Relaxed point defects in TeZnSe3Mg3 (P3m1)

Each is one defect in a periodic cell, named by the atoms that it adds and removes. Nearby atoms may have rearranged, and its site needn't be the most stable one. Unless it was free, the lattice is the bulk crystal's, which may come from another functional.

One interstitial Mg atom (Mg43Se42Te14Zn14, charge +2), relaxed in r2SCAN+rVV10:
113
Lattice="0 -14.6788 0 -14.8309 3.6697 0 -6.3561 -3.6697 -13.7229" pbc="T T T"
Te -16.947 -14.675 -13.707
Te -12.736 -14.673 -13.718
Te -19.067 -11.011 -13.708
Te -10.578 -10.979 -13.707
Te -21.183 -7.363 -13.719
Te -16.939 -7.359 -13.718
Te -12.702 -7.315 -13.705
Te -8.467 -7.329 -13.705
Te -14.829 -3.66 -13.705
Te -10.584 -3.669 -13.704
Te -6.352 -3.663 -13.69
Zn -6.518 -15.794 -12.899
Zn -16.789 -12.139 -12.9
Zn -19.057 -1.405 -12.903
Zn -10.641 -15.92 -12.758
Zn -12.658 -12.243 -12.758
Zn -8.475 -12.19 -12.753
Zn -6.39 -8.593 -12.764
Zn -14.808 -8.519 -12.754
Zn -10.593 -8.538 -12.752
Zn -16.91 -4.923 -12.758
Zn -12.709 -4.882 -12.755
Zn -19.058 -8.525 -12.74
Zn -8.508 -4.907 -12.727
Zn -14.8 -1.239 -12.728
Mg -19.069 -13.453 -11.788
Se -6.254 -15.953 -10.369
Se -17.047 -12.287 -10.368
Se -19.063 -1.105 -10.37
Se -10.562 -15.914 -10.311
Se -12.732 -12.246 -10.31
Se -8.461 -12.239 -10.308
Se -14.861 -8.573 -10.306
Se -10.605 -8.584 -10.302
Se -19.072 -8.523 -10.296
Se -6.36 -8.53 -10.316
Se -16.953 -4.861 -10.313
Se -12.717 -4.917 -10.305
Se -8.501 -4.908 -10.286
Se -14.793 -1.235 -10.287
Mg -19.073 -3.659 -9.551
Mg -12.672 -14.683 -9.508
Mg -8.464 -14.675 -9.546
Mg -14.834 -11.01 -9.544
Mg -10.601 -11.027 -9.524
Mg -6.369 -10.973 -9.516
Mg -12.721 -7.363 -9.519
Mg -8.503 -7.36 -9.509
Mg -16.949 -7.304 -9.51
Mg -14.812 -3.688 -9.511
Mg -10.623 -3.68 -9.51
Mg -19.066 -10.901 -9.42
Mg -6.442 -3.717 -9.422
Mg -16.857 -0.047 -9.418
Se -8.447 -14.686 -6.988
Se -14.855 -11.02 -6.98
Se -10.598 -11.02 -6.953
Se -6.363 -11.001 -6.955
Se -4.24 -7.307 -6.994
Se -4.233 -14.676 -6.897
Se -12.718 -7.35 -6.947
Se -16.957 -7.329 -6.946
Se -8.479 -7.34 -6.944
Se -14.826 -3.673 -6.949
Se -10.601 -3.673 -6.948
Se -6.355 -3.667 -6.9
Se -16.945 0.002 -6.894
Se -12.702 -0.003 -6.944
Mg -12.722 -12.232 -6.173
Mg -8.475 -12.238 -6.165
Mg -14.841 -8.566 -6.173
Mg -10.596 -8.572 -6.165
Mg -6.349 -8.552 -6.174
Mg -16.958 -4.874 -6.175
Mg -12.714 -4.903 -6.151
Mg -10.573 -1.226 -6.173
Mg -16.943 -12.228 -6.105
Mg -4.247 -12.207 -6.144
Mg -8.494 -4.899 -6.144
Mg -4.237 -4.898 -6.112
Mg -14.809 -1.238 -6.142
Mg -6.361 -1.217 -6.113
Se -12.722 -12.236 -3.587
Se -8.484 -12.236 -3.585
Se -4.251 -12.235 -3.579
Se -14.841 -8.564 -3.587
Se -10.588 -8.565 -3.579
Se -6.341 -8.564 -3.601
Se -2.126 -8.548 -3.603
Se -12.713 -4.902 -3.571
Se -8.475 -4.884 -3.579
Se -4.237 -4.891 -3.555
Se -14.836 -1.231 -3.577
Se -10.577 -1.226 -3.6
Se -6.357 -1.219 -3.556
Se -2.112 -1.219 -3.541
Mg -10.603 -11.012 -2.855
Mg -2.135 -10.994 -2.863
Mg -12.714 -7.351 -2.854
Mg -8.457 -7.335 -2.858
Mg -12.705 -0.017 -2.86
Mg -4.241 -14.673 -2.789
Mg -14.822 -11.001 -2.825
Mg -6.367 -11.004 -2.814
Mg -4.237 -7.339 -2.791
Mg -14.836 -3.677 -2.812
Mg -10.595 -3.668 -2.812
Mg -6.359 -3.668 -2.787
Mg -2.115 -3.675 -2.787
Mg -8.477 0.002 -2.791
Te -2.227 -10.949 -0.042
Te -8.371 -7.283 -0.036
Te -12.709 -0.115 -0.039

One interstitial Zn atom (Mg42Se42Te14Zn15, charge +2), relaxed in r2SCAN+rVV10:
113
Lattice="0 -14.6788 0 -14.8309 3.6697 0 -6.3561 -3.6697 -13.7229" pbc="T T T"
Te -16.949 -14.698 -13.69
Te -12.705 -14.676 -13.705
Te -8.476 -14.676 -13.71
Te -19.066 -11.021 -13.698
Te -14.863 -11.033 -13.72
Te -10.588 -11.009 -13.698
Te -16.938 -7.323 -13.709
Te -12.711 -7.338 -13.694
Te -8.466 -7.34 -13.698
Te -19.073 -3.653 -13.693
Te -14.835 -3.679 -13.703
Te -6.346 -3.678 -13.691
Zn -6.352 -15.901 -12.75
Zn -19.032 -8.584 -12.753
Zn -12.688 -4.804 -12.751
Zn -8.496 -4.801 -12.756
Zn -10.589 -15.87 -12.733
Zn -16.974 -12.263 -12.736
Zn -12.797 -12.259 -12.74
Zn -8.382 -12.262 -12.743
Zn -14.9 -8.628 -12.748
Zn -6.279 -8.634 -12.74
Zn -16.958 -4.885 -12.741
Zn -19.056 -1.214 -12.713
Zn -14.827 -1.226 -12.748
Zn -10.582 -8.586 -12.388
Se -10.59 -15.903 -10.292
Se -6.357 -15.9 -10.299
Se -16.942 -12.231 -10.286
Se -12.704 -12.226 -10.307
Se -8.477 -12.226 -10.311
Se -19.069 -8.56 -10.306
Se -14.823 -8.561 -10.314
Se -6.361 -8.564 -10.303
Se -16.948 -4.894 -10.292
Se -12.707 -4.898 -10.316
Se -8.48 -4.897 -10.313
Se -19.069 -1.223 -10.254
Se -14.827 -1.222 -10.297
Se -10.594 -8.565 -10.068
Mg -12.709 -14.681 -9.525
Mg -8.473 -14.68 -9.525
Mg -19.066 -11.006 -9.535
Mg -14.826 -11.007 -9.516
Mg -6.353 -11.016 -9.517
Mg -16.953 -7.343 -9.529
Mg -12.772 -7.304 -9.454
Mg -8.42 -7.305 -9.458
Mg -19.063 -3.679 -9.52
Mg -14.829 -3.665 -9.534
Mg -10.596 -3.666 -9.517
Mg -6.365 -3.658 -9.526
Mg -16.937 0.006 -9.522
Mg -10.591 -11.078 -9.443
Se -8.481 -14.672 -6.958
Se -4.236 -14.67 -6.964
Se -14.818 -11.004 -6.953
Se -6.361 -11.016 -6.954
Se -16.945 -7.35 -6.962
Se -14.822 -3.674 -6.965
Se -10.601 -3.663 -6.954
Se -12.706 0.008 -6.959
Se -10.594 -11.022 -6.9
Se -4.24 -7.364 -6.926
Se -12.722 -7.333 -6.909
Se -8.476 -7.338 -6.909
Se -6.38 -3.66 -6.932
Se -16.931 0.01 -6.927
Mg -4.239 -4.892 -6.361
Mg -16.945 -12.201 -6.181
Mg -4.236 -12.228 -6.168
Mg -6.37 -8.587 -6.15
Mg -16.922 -4.913 -6.183
Mg -8.503 -4.89 -6.151
Mg -14.802 -1.236 -6.182
Mg -10.594 -1.216 -6.159
Mg -6.357 -1.192 -6.184
Mg -12.72 -12.24 -6.131
Mg -8.468 -12.242 -6.134
Mg -14.839 -8.568 -6.138
Mg -10.605 -8.568 -6.129
Mg -12.711 -4.884 -6.142
Se -12.719 -12.243 -3.563
Se -8.485 -12.234 -3.566
Se -4.239 -12.219 -3.594
Se -14.83 -8.568 -3.57
Se -10.61 -8.578 -3.564
Se -6.39 -8.589 -3.575
Se -2.084 -8.588 -3.6
Se -12.71 -4.905 -3.575
Se -8.514 -4.912 -3.576
Se -14.789 -1.246 -3.598
Se -10.588 -1.227 -3.584
Se -6.358 -1.18 -3.6
Se -2.114 -1.181 -3.596
Se -4.237 -4.891 -3.544
Mg -4.234 -7.479 -2.894
Mg -6.482 -3.593 -2.89
Mg -1.988 -3.599 -2.903
Mg -4.236 -14.65 -2.817
Mg -14.813 -10.998 -2.781
Mg -10.605 -11.02 -2.781
Mg -6.365 -11.038 -2.788
Mg -2.114 -11.033 -2.797
Mg -8.504 -7.358 -2.8
Mg -12.718 -7.346 -2.784
Mg -14.813 -3.684 -2.807
Mg -10.62 -3.66 -2.792
Mg -12.687 0 -2.787
Mg -8.493 0.012 -2.792
Zn -4.239 -4.869 -1.127
Te -14.795 -3.69 -0.003
Te -4.236 0.043 -0.013
